Relaxed structures from a DFT study of the etch step (*CH2)2(*O)SiF + HF(g) → (*CH2)2SiF2 + *OH (HF breaking the Si-O back bond; CH2 in place of two of the site's O neighbours) on α-cristobalite SiO2(101) with 4.9 single silanols per nm²

They can include metastable forms, forms that only their symmetry keeps from distorting, and reference structures, such as a clean host or a free molecule. Many lattices were held, and may come from another functional. Learned potentials proposed many of the starting structures, and made any amorphous part.

A slab (2 C, 1 F, 19 H, 61 O and 32 Si atoms), relaxed in r2SCAN+rVV10 with the first 40 atoms held:
115
Lattice="12.8567 0 0 -2.0524 12.6918 0 0 0 22.5" pbc="T T F"
H 7.08 2.814 6
H 3.353 5.987 6
H -0.375 9.16 6
H 8.755 12.333 6
H 1.73 0.184 6.474
H 10.859 3.357 6.474
H 7.132 6.53 6.474
H 3.405 9.703 6.474
O 5.86 1.102 7.332
O 2.133 4.275 7.332
O 11.262 7.448 7.332
O 7.535 10.621 7.332
Si 6.589 2.542 7.355
Si 2.862 5.715 7.355
Si -0.866 8.888 7.355
Si 8.264 12.061 7.355
Si 2.254 0.295 7.843
O 9.267 0.518 7.774
Si 11.383 3.467 7.843
O 5.539 3.691 7.774
Si 7.656 6.64 7.843
O 1.812 6.864 7.774
Si 3.929 9.813 7.843
O 10.941 10.037 7.774
O 0 2.816 7.898
O 9.129 5.989 7.898
O 5.402 9.162 7.898
O 1.675 12.335 7.898
Si 5.232 0.017 8.345
O 2.383 1.84 8.29
Si 1.505 3.19 8.345
O 11.512 5.013 8.29
Si 10.634 6.363 8.345
O 7.785 8.186 8.29
Si 6.907 9.536 8.345
O 4.058 11.358 8.29
O 7.806 2.577 8.414
O 4.078 5.75 8.414
O 0.351 8.923 8.414
O 9.481 12.096 8.414
Si 10.778 11.24 8.848
Si 9.101 1.714 8.862
O 10.408 2.669 8.868
Si 5.378 4.892 8.853
O 6.681 5.848 8.866
Si 1.649 8.065 8.852
O 2.954 9.019 8.868
O -0.773 12.191 8.866
O 5.245 0.628 9.841
O 1.574 3.918 9.782
O 10.67 7.012 9.82
O 6.921 10.148 9.838
O 5.203 4.3 10.35
O 10.557 10.672 10.343
O 8.887 1.143 10.368
O 1.435 7.501 10.352
O 0.331 2.141 11.161
Si 0.94 3.635 11.226
O 9.181 5.364 11.21
Si 4.542 0.429 11.285
Si 9.995 6.764 11.257
O 5.525 8.452 11.297
Si 6.273 9.887 11.29
O 1.716 11.686 11.288
O 3.457 1.638 11.502
O -0.175 4.751 11.573
O 9.003 7.986 11.604
O 5.24 11.08 11.637
O 11.06 0.807 11.833
Si 9.536 1.348 11.852
Si 5.69 4.484 11.885
Si 1.932 7.664 11.885
Si 11.087 10.85 11.86
O -0.325 10.152 12.029
O 7.173 3.874 12.119
O 3.402 7.033 12.067
O 9.602 2.942 12.185
Si 12.57 1.124 12.258
Si 8.722 4.285 12.335
O 5.78 6.036 12.295
O 2.049 9.223 12.32
O -1.548 12.406 12.253
H 6.248 1.598 12.448
O 2.089 3.743 12.361
O 11.151 6.747 12.389
Si 4.935 7.412 12.401
O 7.445 9.941 12.409
Si 1.194 10.592 12.359
C 5.782 0.619 12.62
Si 3.322 2.746 12.682
Si -0.39 5.87 12.731
O 4.665 3.641 12.82
O 0.886 6.86 12.828
Si 8.776 9.094 12.764
O 10.026 10.124 12.842
Si 5.11 12.134 12.873
C 8.702 0.392 13.195
H 5.276 0.697 13.59
H 7.41 12.402 13.591
O -0.183 1.83 13.73
O 8.942 4.946 13.811
O 1.342 11.322 13.817
O 5.013 8.032 13.891
H 8.461 1.093 14.005
H 0.709 1.823 14.111
O 2.907 1.997 14.078
H 9.856 4.93 14.134
O -0.74 5.126 14.139
H 3.149 1.067 14.171
H -0.412 4.224 14.245
H 5.87 8.303 14.238
O 8.49 8.376 14.192
F 4.773 11.263 14.175
H 8.76 7.457 14.296
H 1.644 10.779 14.55

A slab (2 C, 2 F, 20 H, 61 O and 32 Si atoms), relaxed in r2SCAN+rVV10 with the first 40 atoms held:
117
Lattice="12.8567 0 0 -2.0524 12.6918 0 0 0 22.5" pbc="T T F"
H 7.08 2.814 6
H 3.353 5.987 6
H -0.375 9.16 6
H 8.755 12.333 6
H 1.73 0.184 6.474
H 10.859 3.357 6.474
H 7.132 6.53 6.474
H 3.405 9.703 6.474
O 5.86 1.102 7.332
O 2.133 4.275 7.332
O 11.262 7.448 7.332
O 7.535 10.621 7.332
Si 6.589 2.542 7.355
Si 2.862 5.715 7.355
Si -0.866 8.888 7.355
Si 8.264 12.061 7.355
Si 2.254 0.295 7.843
O 9.267 0.518 7.774
Si 11.383 3.467 7.843
O 5.539 3.691 7.774
Si 7.656 6.64 7.843
O 1.812 6.864 7.774
Si 3.929 9.813 7.843
O 10.941 10.037 7.774
O 0 2.816 7.898
O 9.129 5.989 7.898
O 5.402 9.162 7.898
O 1.675 12.335 7.898
Si 5.232 0.017 8.345
O 2.383 1.84 8.29
Si 1.505 3.19 8.345
O 11.512 5.013 8.29
Si 10.634 6.363 8.345
O 7.785 8.186 8.29
Si 6.907 9.536 8.345
O 4.058 11.358 8.29
O 7.806 2.577 8.414
O 4.078 5.75 8.414
O 0.351 8.923 8.414
O 9.481 12.096 8.414
Si 10.779 11.24 8.845
Si 9.097 1.711 8.865
O 10.405 2.663 8.873
Si 5.377 4.894 8.852
O 6.68 5.848 8.865
Si 1.648 8.066 8.856
O 2.953 9.022 8.864
O -0.771 12.19 8.864
O 1.571 3.944 9.766
O 10.625 7.012 9.824
O 6.993 10.139 9.827
O 5.293 0.598 9.86
O 10.563 10.677 10.338
O 8.844 1.088 10.357
O 5.187 4.322 10.351
O 1.432 7.531 10.365
H 5.513 11.983 10.691
O 0.305 2.183 11.12
Si 0.915 3.676 11.205
Si 4.608 0.474 11.331
O 9.164 5.401 11.283
Si 9.967 6.808 11.284
O 5.376 8.644 11.335
Si 6.267 9.99 11.257
O 5.321 11.32 11.371
O 1.781 11.734 11.375
O 3.519 1.694 11.492
O -0.192 4.797 11.545
O 8.982 8.041 11.629
O 11.042 0.848 11.781
Si 9.499 1.333 11.851
Si 5.657 4.565 11.884
Si 1.911 7.698 11.905
Si 11.084 10.896 11.852
O -0.323 10.21 12.034
O 9.509 2.928 12.14
O 7.122 3.931 12.13
O 3.386 7.08 12.093
Si 12.545 1.169 12.219
O 5.769 6.139 12.23
O -1.558 12.46 12.215
O 2.059 3.769 12.34
H 6.336 1.696 12.372
Si 8.679 4.296 12.372
O 11.152 6.801 12.383
Si 4.915 7.499 12.4
O 2.025 9.253 12.361
O 7.4 9.977 12.405
Si 1.192 10.637 12.403
C 5.79 0.798 12.705
Si 3.313 2.804 12.668
Si -0.41 5.899 12.725
O 4.613 3.76 12.829
O 0.871 6.883 12.839
Si 8.761 9.165 12.785
O 10.008 10.199 12.831
C 8.813 0.338 13.249
H 7.347 12.104 13.228
H 5.181 1.178 13.536
Si 5.022 12.564 13.633
O -0.219 1.882 13.687
F 4.785 10.983 13.848
O 8.866 4.85 13.879
O 5.194 8.028 13.907
O 1.305 11.374 13.86
H 9.174 0.887 14.133
H 0.668 1.879 14.081
O 2.883 2.049 14.055
O -0.749 5.132 14.118
H 4.984 8.951 14.099
H 3.149 1.13 14.181
H -0.497 4.202 14.181
H 9.76 5.056 14.182
O 8.634 8.533 14.263
H 7.834 8.036 14.466
H 1.165 10.843 14.649
F 6.846 0.377 15.141

A slab (2 C, 2 F, 20 H, 61 O and 32 Si atoms), relaxed in r2SCAN+rVV10 with the first 40 atoms held:
117
Lattice="12.8567 0 0 -2.0524 12.6918 0 0 0 22.5" pbc="T T F"
H 7.08 2.814 6
H 3.353 5.987 6
H -0.375 9.16 6
H 8.755 12.333 6
H 1.73 0.184 6.474
H 10.859 3.357 6.474
H 7.132 6.53 6.474
H 3.405 9.703 6.474
O 5.86 1.102 7.332
O 2.133 4.275 7.332
O 11.262 7.448 7.332
O 7.535 10.621 7.332
Si 6.589 2.542 7.355
Si 2.862 5.715 7.355
Si -0.866 8.888 7.355
Si 8.264 12.061 7.355
Si 2.254 0.295 7.843
O 9.267 0.518 7.774
Si 11.383 3.467 7.843
O 5.539 3.691 7.774
Si 7.656 6.64 7.843
O 1.812 6.864 7.774
Si 3.929 9.813 7.843
O 10.941 10.037 7.774
O 0 2.816 7.898
O 9.129 5.989 7.898
O 5.402 9.162 7.898
O 1.675 12.335 7.898
Si 5.232 0.017 8.345
O 2.383 1.84 8.29
Si 1.505 3.19 8.345
O 11.512 5.013 8.29
Si 10.634 6.363 8.345
O 7.785 8.186 8.29
Si 6.907 9.536 8.345
O 4.058 11.358 8.29
O 7.806 2.577 8.414
O 4.078 5.75 8.414
O 0.351 8.923 8.414
O 9.481 12.096 8.414
Si 1.648 8.063 8.847
Si 9.1 1.713 8.862
O 10.407 2.669 8.867
Si 5.379 4.894 8.853
O 6.68 5.851 8.865
O 2.955 9.016 8.869
Si 10.78 11.239 8.851
O -0.773 12.193 8.865
O 5.238 0.626 9.844
O 1.571 3.921 9.781
O 10.667 7.017 9.818
O 6.923 10.151 9.835
O 1.427 7.456 10.327
O 10.576 10.671 10.349
O 8.884 1.142 10.366
O 5.209 4.329 10.363
O 0.329 2.153 11.168
Si 0.935 3.648 11.227
O 9.169 5.382 11.214
Si 4.533 0.444 11.292
Si 9.988 6.779 11.255
O 5.508 8.472 11.296
Si 6.266 9.907 11.283
O 1.683 11.719 11.306
O 3.469 1.673 11.505
O -0.18 4.765 11.57
O 8.997 8.005 11.595
O 5.236 11.102 11.617
O 11.058 0.817 11.828
Si 9.534 1.359 11.848
Si 5.69 4.507 11.9
Si 1.915 7.662 11.854
Si 11.097 10.857 11.872
O 7.17 3.901 12.14
O 3.386 7.024 12.06
O -0.319 10.165 12.072
O 9.597 2.954 12.169
O 2.071 9.229 12.203
Si 12.566 1.133 12.261
Si 8.726 4.299 12.342
O 5.776 6.064 12.328
O -1.551 12.417 12.255
O 2.085 3.767 12.36
O 11.141 6.761 12.389
Si 4.909 7.423 12.373
O 7.429 9.952 12.409
Si 1.215 10.591 12.375
H 6.229 1.612 12.487
C 5.773 0.624 12.632
Si 3.319 2.773 12.689
Si -0.399 5.885 12.728
O 4.66 3.673 12.833
O 0.874 6.881 12.817
Si 8.768 9.11 12.759
O 10.017 10.136 12.841
Si 5.11 12.147 12.864
C 8.698 0.407 13.192
H 5.26 0.664 13.602
H 7.406 12.419 13.592
O -0.195 1.84 13.732
O 8.962 4.947 13.819
O 4.96 8.094 13.872
O 1.453 11.205 13.859
H 8.453 1.109 14
H 0.689 1.818 14.129
O 2.893 2.038 14.087
H 9.879 4.933 14.135
O -0.751 5.141 14.134
H 3.197 1.137 14.247
H 5.827 8.333 14.226
O 8.448 8.39 14.179
F 4.802 11.242 14.152
H -0.406 4.248 14.254
H 8.808 7.51 14.336
H 1.948 10.615 14.456
H 3.688 8.861 14.646
F 2.921 9.194 15.101

A slab (2 C, 2 F, 20 H, 61 O and 32 Si atoms), relaxed in r2SCAN+rVV10 with the first 40 atoms held:
117
Lattice="12.8567 0 0 -2.0524 12.6918 0 0 0 22.5" pbc="T T F"
H 7.08 2.814 6
H 3.353 5.987 6
H -0.375 9.16 6
H 8.755 12.333 6
H 1.73 0.184 6.474
H 10.859 3.357 6.474
H 7.132 6.53 6.474
H 3.405 9.703 6.474
O 5.86 1.102 7.332
O 2.133 4.275 7.332
O 11.262 7.448 7.332
O 7.535 10.621 7.332
Si 6.589 2.542 7.355
Si 2.862 5.715 7.355
Si -0.866 8.888 7.355
Si 8.264 12.061 7.355
Si 2.254 0.295 7.843
O 9.267 0.518 7.774
Si 11.383 3.467 7.843
O 5.539 3.691 7.774
Si 7.656 6.64 7.843
O 1.812 6.864 7.774
Si 3.929 9.813 7.843
O 10.941 10.037 7.774
O 0 2.816 7.898
O 9.129 5.989 7.898
O 5.402 9.162 7.898
O 1.675 12.335 7.898
Si 5.232 0.017 8.345
O 2.383 1.84 8.29
Si 1.505 3.19 8.345
O 11.512 5.013 8.29
Si 10.634 6.363 8.345
O 7.785 8.186 8.29
Si 6.907 9.536 8.345
O 4.058 11.358 8.29
O 7.806 2.577 8.414
O 4.078 5.75 8.414
O 0.351 8.923 8.414
O 9.481 12.096 8.414
Si 5.379 4.894 8.848
Si 1.649 8.062 8.847
Si 10.78 11.241 8.847
Si 9.099 1.712 8.862
O 10.408 2.666 8.866
O 6.682 5.848 8.866
O 2.95 9.022 8.869
O -0.771 12.192 8.867
O 5.227 0.625 9.847
O 1.593 3.914 9.784
O 10.66 7.012 9.823
O 6.926 10.161 9.83
O 5.2 4.309 10.345
O 1.44 7.451 10.327
O 10.584 10.676 10.347
O 8.88 1.126 10.36
O 0.378 2.128 11.165
Si 0.972 3.627 11.233
Si 4.588 0.449 11.322
O 9.241 5.369 11.279
Si 10.034 6.78 11.291
O 5.528 8.47 11.282
Si 6.298 9.892 11.29
O 1.762 11.708 11.386
O 3.488 1.64 11.576
O -0.149 4.729 11.588
O 5.269 11.088 11.646
O 11.094 0.774 11.741
O 9.046 7.997 11.658
Si 9.572 1.329 11.825
Si 1.981 7.61 11.843
Si 5.75 4.511 11.856
Si -1.727 10.845 11.858
O 7.21 3.843 12.039
O 3.455 6.982 12.005
O -0.279 10.148 12.021
O 9.647 2.919 12.15
Si 12.583 1.101 12.226
O 2.119 9.183 12.215
Si 8.75 4.25 12.345
O 5.869 6.06 12.264
O -1.5 12.403 12.265
H 6.342 1.624 12.405
O 2.125 3.739 12.366
O 11.227 6.764 12.383
Si 4.975 7.405 12.38
O 7.482 9.945 12.389
Si 1.25 10.526 12.354
C 5.861 0.66 12.619
Si 3.393 2.797 12.704
Si -0.34 5.861 12.742
O 4.72 3.709 12.827
O 0.955 6.831 12.82
Si 8.815 9.124 12.805
O 10.078 10.139 12.854
Si 5.165 12.147 12.878
C 8.775 0.376 13.191
H 5.361 0.788 13.588
H 7.481 12.371 13.565
O -0.249 1.808 13.705
O 8.842 4.799 13.865
O 5.167 7.978 13.874
O 1.487 10.953 13.927
H 8.564 1.079 14.008
O 3.118 2.031 14.133
H 0.572 1.686 14.198
H -0.502 4.168 14.175
O -0.651 5.121 14.156
H 9.701 5.084 14.2
F 4.802 11.284 14.179
H 1.217 11.825 14.232
H 4.47 8.51 14.298
O 8.653 8.495 14.282
H 7.782 8.148 14.508
H 2.518 9.9 14.748
H 3.353 2.52 14.927
F 3.022 9.19 15.128

A slab (2 C, 2 F, 20 H, 61 O and 32 Si atoms), relaxed in r2SCAN+rVV10 with the first 40 atoms held:
117
Lattice="12.8567 0 0 -2.0524 12.6918 0 0 0 22.5" pbc="T T F"
H 7.08 2.814 6
H 3.353 5.987 6
H -0.375 9.16 6
H 8.755 12.333 6
H 1.73 0.184 6.474
H 10.859 3.357 6.474
H 7.132 6.53 6.474
H 3.405 9.703 6.474
O 5.86 1.102 7.332
O 2.133 4.275 7.332
O 11.262 7.448 7.332
O 7.535 10.621 7.332
Si 6.589 2.542 7.355
Si 2.862 5.715 7.355
Si -0.866 8.888 7.355
Si 8.264 12.061 7.355
Si 2.254 0.295 7.843
O 9.267 0.518 7.774
Si 11.383 3.467 7.843
O 5.539 3.691 7.774
Si 7.656 6.64 7.843
O 1.812 6.864 7.774
Si 3.929 9.813 7.843
O 10.941 10.037 7.774
O 0 2.816 7.898
O 9.129 5.989 7.898
O 5.402 9.162 7.898
O 1.675 12.335 7.898
Si 5.232 0.017 8.345
O 2.383 1.84 8.29
Si 1.505 3.19 8.345
O 11.512 5.013 8.29
Si 10.634 6.363 8.345
O 7.785 8.186 8.29
Si 6.907 9.536 8.345
O 4.058 11.358 8.29
O 7.806 2.577 8.414
O 4.078 5.75 8.414
O 0.351 8.923 8.414
O 9.481 12.096 8.414
Si 1.649 8.065 8.849
Si 10.78 11.24 8.846
Si 9.101 1.714 8.859
O 10.408 2.669 8.868
Si 5.377 4.891 8.852
O 6.68 5.847 8.867
O 2.954 9.019 8.869
O -0.772 12.192 8.866
O 5.26 0.629 9.841
O 1.589 3.925 9.778
O 10.654 7.005 9.826
O 6.912 10.141 9.843
O 5.189 4.294 10.344
O 1.431 7.489 10.343
O 10.569 10.671 10.34
O 8.895 1.127 10.36
O 0.367 2.135 11.144
Si 0.968 3.631 11.226
Si 4.573 0.413 11.288
O 9.198 5.37 11.263
Si 10.015 6.768 11.287
O 5.559 8.415 11.309
Si 6.308 9.848 11.309
O 1.773 11.661 11.29
O 3.477 1.604 11.524
O -0.149 4.736 11.587
O 9.036 7.994 11.656
O 5.254 11.024 11.691
O 11.1 0.79 11.788
Si 9.58 1.343 11.827
Si -1.724 10.852 11.844
Si 5.709 4.45 11.87
Si 1.951 7.639 11.866
O 3.422 6.996 12.023
O -0.283 10.14 11.989
O 7.188 3.817 12.051
Si 12.605 1.113 12.233
O 9.637 2.932 12.154
O -1.49 12.409 12.228
Si 8.723 4.253 12.34
O 5.808 5.998 12.299
O 2.094 9.196 12.301
H 6.281 1.595 12.449
O 2.123 3.728 12.356
O 11.197 6.74 12.39
Si 4.952 7.363 12.39
O 7.485 9.926 12.411
Si 1.232 10.564 12.35
C 5.824 0.61 12.618
Si 3.344 2.725 12.693
Si -0.358 5.856 12.746
O 4.696 3.607 12.821
O 0.923 6.845 12.831
Si 8.837 9.121 12.809
O 10.082 10.152 12.847
Si 5.168 12.149 12.852
C 8.762 0.382 13.178
H 5.317 0.684 13.588
H 7.468 12.381 13.559
O -0.18 1.819 13.706
O 1.378 11.267 13.819
O 8.827 4.825 13.852
O 5.142 7.958 13.883
H 8.535 1.081 13.995
H 0.699 1.811 14.115
O 2.931 1.987 14.094
H 3.146 1.05 14.181
H -0.446 4.182 14.221
H 9.704 5.049 14.189
O -0.675 5.118 14.159
F 4.853 11.32 14.231
O 8.72 8.494 14.292
H 4.385 8.297 14.378
H 7.931 7.983 14.498
H 1.658 10.68 14.534
H 3.862 10.286 14.869
F 3.259 9.627 15.189

A slab (2 C, 1 F, 19 H, 61 O and 32 Si atoms), relaxed in r2SCAN+rVV10 with the first 40 atoms held:
115
Lattice="12.8567 0 0 -2.0524 12.6918 0 0 0 22.5" pbc="T T F"
H 7.08 2.814 6
H 3.353 5.987 6
H -0.375 9.16 6
H 8.755 12.333 6
H 1.73 0.184 6.474
H 10.859 3.357 6.474
H 7.132 6.53 6.474
H 3.405 9.703 6.474
O 5.86 1.102 7.332
O 2.133 4.275 7.332
O 11.262 7.448 7.332
O 7.535 10.621 7.332
Si 6.589 2.542 7.355
Si 2.862 5.715 7.355
Si -0.866 8.888 7.355
Si 8.264 12.061 7.355
Si 2.254 0.295 7.843
O 9.267 0.518 7.774
Si 11.383 3.467 7.843
O 5.539 3.691 7.774
Si 7.656 6.64 7.843
O 1.812 6.864 7.774
Si 3.929 9.813 7.843
O 10.941 10.037 7.774
O 0 2.816 7.898
O 9.129 5.989 7.898
O 5.402 9.162 7.898
O 1.675 12.335 7.898
Si 5.232 0.017 8.345
O 2.383 1.84 8.29
Si 1.505 3.19 8.345
O 11.512 5.013 8.29
Si 10.634 6.363 8.345
O 7.785 8.186 8.29
Si 6.907 9.536 8.345
O 4.058 11.358 8.29
O 7.806 2.577 8.414
O 4.078 5.75 8.414
O 0.351 8.923 8.414
O 9.481 12.096 8.414
Si 10.778 11.24 8.848
Si 9.1 1.713 8.863
O 10.408 2.668 8.867
Si 5.378 4.892 8.852
O 6.68 5.848 8.866
Si 1.649 8.065 8.852
O 2.954 9.019 8.868
O -0.772 12.191 8.866
O 5.245 0.629 9.84
O 1.575 3.917 9.782
O 10.672 7.013 9.819
O 6.919 10.149 9.838
O 10.558 10.67 10.343
O 8.886 1.142 10.368
O 5.204 4.302 10.35
O 1.434 7.501 10.352
O 0.329 2.142 11.162
Si 0.94 3.636 11.227
O 9.184 5.364 11.21
Si 4.544 0.433 11.286
Si 9.996 6.765 11.256
O 5.525 8.456 11.302
Si 6.274 9.89 11.292
O 1.721 11.688 11.291
O 3.457 1.639 11.502
O -0.173 4.753 11.573
O 9.003 7.987 11.602
O 5.243 11.084 11.638
O 11.06 0.805 11.831
Si 9.536 1.348 11.853
Si 5.691 4.487 11.885
Si 1.933 7.664 11.884
Si 11.09 10.85 11.859
O -0.32 10.154 12.027
O 7.174 3.877 12.118
O 3.403 7.032 12.063
O 9.602 2.941 12.184
Si 12.569 1.123 12.258
Si 8.723 4.285 12.335
O 5.781 6.039 12.297
O 2.054 9.223 12.316
O -1.546 12.406 12.252
H 6.259 1.606 12.426
O 2.089 3.743 12.362
O 11.152 6.749 12.389
Si 4.934 7.413 12.402
O 7.448 9.944 12.409
Si 1.199 10.592 12.359
C 5.789 0.631 12.614
Si 3.323 2.747 12.683
Si -0.389 5.872 12.731
O 4.666 3.643 12.82
O 0.887 6.863 12.828
Si 8.778 9.095 12.764
O 10.03 10.122 12.841
Si 5.111 12.14 12.872
C 8.704 0.394 13.198
H 5.291 0.725 13.586
H 7.412 12.404 13.596
O -0.185 1.828 13.729
O 8.944 4.945 13.811
O 1.346 11.315 13.821
O 5.005 8.033 13.893
H 8.463 1.098 14.006
H 0.705 1.817 14.116
O 2.91 1.999 14.079
H 9.857 4.93 14.135
O -0.74 5.128 14.138
H 3.154 1.07 14.175
H -0.412 4.226 14.245
H 5.861 8.3 14.245
O 8.49 8.377 14.191
F 4.762 11.271 14.173
H 8.77 7.461 14.301
H 1.694 10.777 14.538

A slab (2 C, 2 F, 20 H, 61 O and 32 Si atoms), relaxed in r2SCAN+rVV10 with the first 40 atoms held:
117
Lattice="12.8567 0 0 -2.0524 12.6918 0 0 0 22.5" pbc="T T F"
H 7.08 2.814 6
H 3.353 5.987 6
H -0.375 9.16 6
H 8.755 12.333 6
H 1.73 0.184 6.474
H 10.859 3.357 6.474
H 7.132 6.53 6.474
H 3.405 9.703 6.474
O 5.86 1.102 7.332
O 2.133 4.275 7.332
O 11.262 7.448 7.332
O 7.535 10.621 7.332
Si 6.589 2.542 7.355
Si 2.862 5.715 7.355
Si -0.866 8.888 7.355
Si 8.264 12.061 7.355
Si 2.254 0.295 7.843
O 9.267 0.518 7.774
Si 11.383 3.467 7.843
O 5.539 3.691 7.774
Si 7.656 6.64 7.843
O 1.812 6.864 7.774
Si 3.929 9.813 7.843
O 10.941 10.037 7.774
O 0 2.816 7.898
O 9.129 5.989 7.898
O 5.402 9.162 7.898
O 1.675 12.335 7.898
Si 5.232 0.017 8.345
O 2.383 1.84 8.29
Si 1.505 3.19 8.345
O 11.512 5.013 8.29
Si 10.634 6.363 8.345
O 7.785 8.186 8.29
Si 6.907 9.536 8.345
O 4.058 11.358 8.29
O 7.806 2.577 8.414
O 4.078 5.75 8.414
O 0.351 8.923 8.414
O 9.481 12.096 8.414
Si 10.779 11.24 8.845
Si 9.097 1.711 8.864
O 10.405 2.663 8.873
Si 5.377 4.894 8.852
O 6.68 5.849 8.865
Si 1.649 8.066 8.855
O 2.954 9.021 8.864
O -0.771 12.19 8.864
O 1.568 3.945 9.766
O 10.626 7.011 9.824
O 6.994 10.136 9.828
O 5.292 0.598 9.861
O 5.185 4.319 10.349
O 10.563 10.675 10.338
O 8.842 1.086 10.356
O 1.435 7.526 10.363
H 5.523 11.988 10.684
O 0.3 2.185 11.122
Si 0.912 3.677 11.204
Si 4.601 0.47 11.329
O 9.161 5.4 11.283
Si 9.964 6.808 11.283
O 5.364 8.646 11.334
Si 6.259 9.989 11.254
O 5.315 11.323 11.357
O 1.767 11.734 11.369
O 3.517 1.696 11.49
O -0.196 4.798 11.546
O 8.978 8.041 11.624
O 11.036 0.848 11.782
Si 9.493 1.332 11.851
Si 5.654 4.563 11.883
Si 1.908 7.698 11.904
Si 11.078 10.896 11.853
O -0.331 10.209 12.044
O 9.503 2.926 12.141
O 7.118 3.931 12.133
O 3.381 7.08 12.103
Si 12.541 1.169 12.219
O 5.765 6.138 12.223
O -1.564 12.46 12.214
O 2.057 3.772 12.337
H 6.306 1.696 12.41
Si 8.675 4.295 12.372
O 11.147 6.801 12.384
Si 4.913 7.498 12.401
O 2.02 9.254 12.353
O 7.39 9.973 12.405
Si 1.186 10.638 12.403
C 5.774 0.78 12.714
Si 3.31 2.804 12.666
Si -0.415 5.9 12.725
O 4.61 3.759 12.829
O 0.866 6.885 12.837
Si 8.753 9.163 12.782
O 9.997 10.201 12.829
C 8.806 0.331 13.246
H 7.347 12.102 13.226
H 5.151 1.124 13.551
Si 5.017 12.541 13.622
O -0.225 1.882 13.688
F 4.792 10.955 13.82
O 8.866 4.851 13.879
O 5.206 8.022 13.907
O 1.311 11.375 13.859
H 9.158 0.882 14.132
H 0.663 1.881 14.079
O 2.872 2.052 14.053
O -0.756 5.135 14.118
H 5.008 8.947 14.1
H 3.138 1.134 14.181
H -0.49 4.209 14.188
H 9.762 5.05 14.181
O 8.63 8.526 14.257
H 7.837 8.015 14.456
H 1.172 10.847 14.649
F 6.842 0.327 15.14

A slab (2 C, 2 F, 20 H, 61 O and 32 Si atoms), relaxed in r2SCAN+rVV10 with the first 40 atoms held:
117
Lattice="12.8567 0 0 -2.0524 12.6918 0 0 0 22.5" pbc="T T F"
H 7.08 2.814 6
H 3.353 5.987 6
H -0.375 9.16 6
H 8.755 12.333 6
H 1.73 0.184 6.474
H 10.859 3.357 6.474
H 7.132 6.53 6.474
H 3.405 9.703 6.474
O 5.86 1.102 7.332
O 2.133 4.275 7.332
O 11.262 7.448 7.332
O 7.535 10.621 7.332
Si 6.589 2.542 7.355
Si 2.862 5.715 7.355
Si -0.866 8.888 7.355
Si 8.264 12.061 7.355
Si 2.254 0.295 7.843
O 9.267 0.518 7.774
Si 11.383 3.467 7.843
O 5.539 3.691 7.774
Si 7.656 6.64 7.843
O 1.812 6.864 7.774
Si 3.929 9.813 7.843
O 10.941 10.037 7.774
O 0 2.816 7.898
O 9.129 5.989 7.898
O 5.402 9.162 7.898
O 1.675 12.335 7.898
Si 5.232 0.017 8.345
O 2.383 1.84 8.29
Si 1.505 3.19 8.345
O 11.512 5.013 8.29
Si 10.634 6.363 8.345
O 7.785 8.186 8.29
Si 6.907 9.536 8.345
O 4.058 11.358 8.29
O 7.806 2.577 8.414
O 4.078 5.75 8.414
O 0.351 8.923 8.414
O 9.481 12.096 8.414
Si 5.379 4.894 8.849
Si 10.781 11.24 8.85
Si 9.097 1.712 8.865
O 10.406 2.663 8.873
O 6.679 5.852 8.863
Si 1.649 8.065 8.854
O 2.954 9.021 8.864
O -0.772 12.193 8.863
O 1.56 3.946 9.768
O 10.647 7.024 9.816
O 6.971 10.136 9.831
O 5.263 0.617 9.85
O 5.216 4.297 10.341
O 8.835 1.106 10.365
O 1.442 7.505 10.354
O 10.586 10.679 10.35
H 5.517 12.026 10.692
O 0.271 2.215 11.14
Si 0.891 3.704 11.204
O 9.142 5.421 11.237
Si 4.566 0.528 11.32
Si 9.953 6.823 11.254
Si 6.234 10.023 11.263
O 5.355 8.679 11.384
O 5.297 11.357 11.358
O 1.735 11.794 11.39
O 3.48 1.755 11.478
O -0.212 4.839 11.528
O 8.969 8.062 11.577
O 11.019 0.87 11.798
Si 9.481 1.362 11.863
Si 5.661 4.598 11.871
Si 1.907 7.715 11.894
Si 11.08 10.912 11.876
H 6.421 1.689 12.115
O 9.502 2.961 12.142
O 5.775 6.181 12.14
O 3.367 7.082 12.133
O -0.321 10.264 12.11
Si 12.521 1.192 12.237
O 7.123 3.986 12.193
O -1.592 12.481 12.231
O 2.024 3.813 12.349
O 2.039 9.281 12.275
Si 8.689 4.338 12.363
O 11.109 6.822 12.389
Si 4.895 7.511 12.423
O 7.391 10.031 12.396
Si 1.215 10.661 12.425
C 5.81 0.923 12.617
Si 3.293 2.862 12.661
Si -0.432 5.937 12.71
Si 8.726 9.173 12.737
O 4.588 3.828 12.813
O 0.837 6.933 12.828
O 9.987 10.189 12.829
H 7.287 12.133 13.241
C 8.783 0.385 13.267
H 5.302 1.497 13.402
Si 4.968 12.684 13.633
O -0.241 1.901 13.707
O 8.98 4.954 13.84
F 4.66 11.132 13.868
O 1.393 11.284 13.924
O 5.045 7.995 13.954
H 9.166 0.924 14.148
H 0.637 1.864 14.115
O 2.886 2.122 14.061
H 9.908 4.956 14.123
O -0.79 5.162 14.099
H -0.434 4.272 14.212
O 8.398 8.458 14.157
H 3.26 1.259 14.273
H 8.8 7.604 14.349
H 5.913 8.279 14.264
H 2.021 10.838 14.501
F 6.764 0.563 15.114
